Relaxed surfaces of Te3BiSb (R-3m)

Miller indices refer to the conventional cell with roughly a = 4.4 Å, c = 61.4 Å. A slab's termination, or an adsorbate's site, needn't be the most stable one. Unless it was free, the lattice is the bulk crystal's, which may come from another functional.

A (0001) slab (2 Bi, 2 Sb and 6 Te atoms), relaxed in r2SCAN+rVV10 with the first 4 atoms held:
10
Lattice="4.3374 0 0 -2.1687 3.7563 0 0 0 32.3169" pbc="T T F"
Sb 0 0 12.811
Te 0 2.504 14.484
Te 2.169 1.252 17.473
Bi 0 0 19.214
Te 0 0 7.239
Sb 0 2.504 8.903
Te 2.169 1.252 10.863
Te 0 2.504 21.275
Bi 2.169 1.252 23.345
Te 0 0 25.077

A (10-17) slab (16 Bi, 16 Sb and 48 Te atoms), relaxed in r2SCAN+rVV10:
80
Lattice="8.6749 0 0 -2.1687 22.6137 0 0 0 28.3109" pbc="T T F"
Te 2.094 6.11 7.351
Sb 3.957 8.142 7.87
Sb -0.081 8.5 7.966
Te 0.054 13.626 8.045
Te 4.352 13.622 8.004
Te 2.096 10.337 8.099
Te 6.529 10.626 8.285
Bi 6.536 15.527 8.509
Bi 2.201 15.562 8.513
Te 0.013 18.272 8.798
Te 4.358 18.272 8.798
Bi 2.18 20.432 9.518
Bi 6.517 20.429 9.525
Te 2.18 0.09 9.821
Te 6.517 0.103 9.837
Te -0.008 3.229 9.851
Te 4.308 3.216 9.887
Sb 2.148 5.162 10.156
Sb 6.482 4.989 10.384
Te -0.05 7.749 10.684
Te 4.294 7.724 10.676
Sb 6.454 10.087 11.037
Sb 2.137 9.854 11.263
Te 6.512 15.269 11.446
Te 2.183 15.288 11.462
Te 0.002 12.07 11.625
Te 4.281 12.062 11.582
Bi 0.002 17.402 11.786
Bi 4.352 17.407 11.785
Te 2.177 19.79 12.377
Te 6.519 19.792 12.388
Bi 0.004 22.338 12.729
Bi 4.343 22.337 12.738
Te 2.175 4.762 13.338
Te 6.502 4.76 13.282
Te 0.01 1.669 13.462
Te 4.339 1.664 13.462
Sb 0.079 6.727 13.873
Sb 4.258 6.728 13.867
Te 2.167 9.107 14.111
Te 6.508 9.139 14.2
Sb -0.079 11.519 14.438
Sb 4.417 11.518 14.443
Te -0.01 16.577 14.849
Te 4.336 16.582 14.849
Te 2.173 13.486 15.029
Te 6.5 13.484 14.973
Bi 2.163 18.523 15.573
Bi 6.502 18.521 15.582
Te -0.012 21.068 15.923
Te 4.329 21.07 15.934
Bi -0.002 0.844 16.525
Bi 4.323 0.839 16.526
Te -0.002 6.176 16.686
Te 4.394 6.184 16.729
Te 6.492 2.958 16.849
Te 2.163 2.976 16.865
Sb 6.538 8.392 17.048
Sb 2.221 8.159 17.274
Te 0.05 10.497 17.627
Te 4.381 10.522 17.635
Sb 2.192 13.257 17.927
Sb 6.527 13.084 18.155
Te 4.367 15.03 18.424
Te 0.008 15.017 18.46
Te 2.158 18.143 18.474
Te 6.495 18.156 18.49
Bi -0.011 20.43 18.786
Bi 4.326 20.428 18.793
Te 2.148 22.588 19.513
Te 6.494 22.587 19.513
Bi 2.139 2.718 19.801
Bi 6.473 2.684 19.798
Te 2.145 7.62 20.026
Te 6.579 7.909 20.212
Te -0.054 4.62 20.266
Te 4.323 4.624 20.307
Sb 0.081 9.746 20.345
Sb 4.718 10.104 20.441
Te 6.581 12.136 20.96

A (1 0 -1 10) slab (8 Bi, 8 Sb and 24 Te atoms), relaxed in r2SCAN+rVV10 with the first 20 atoms held:
40
Lattice="4.3374 0 0 0 24.3174 0 0 0 24.6786" pbc="T T F"
Te 2.169 7.76 10.45
Te 0 19.765 10.543
Te 0 0 10.729
Bi 2.169 2.416 10.739
Sb 0 9.839 10.662
Te 2.169 12.159 10.729
Bi 2.169 21.901 10.72
Sb 0 14.478 10.797
Te 0 4.553 10.916
Te 2.169 16.557 11.008
Te 0 9.694 13.67
Te 2.169 21.699 13.763
Te 2.169 1.934 13.949
Sb 2.169 11.773 13.882
Te 0 14.093 13.949
Bi 0 23.836 13.94
Bi 0 4.35 13.959
Sb 2.169 16.413 14.017
Te 2.169 6.487 14.136
Te 0 18.492 14.228
Te 0 5.711 7.389
Te 2.169 17.622 7.389
Te 2.169 22.269 7.504
Sb 2.169 7.612 7.583
Te 0 10.193 7.577
Bi 0 19.599 7.58
Bi 0 0.152 7.78
Te 2.169 2.452 7.799
Sb 2.169 12.298 7.851
Te 0 14.536 7.97
Te 2.169 11.716 16.709
Sb 0 13.954 16.827
Bi 2.169 1.782 16.899
Te 0 23.8 16.88
Bi 2.169 6.652 17.098
Te 2.169 16.058 17.101
Sb 0 18.64 17.096
Te 0 3.982 17.174
Te 0 8.629 17.289
Te 2.169 20.54 17.289
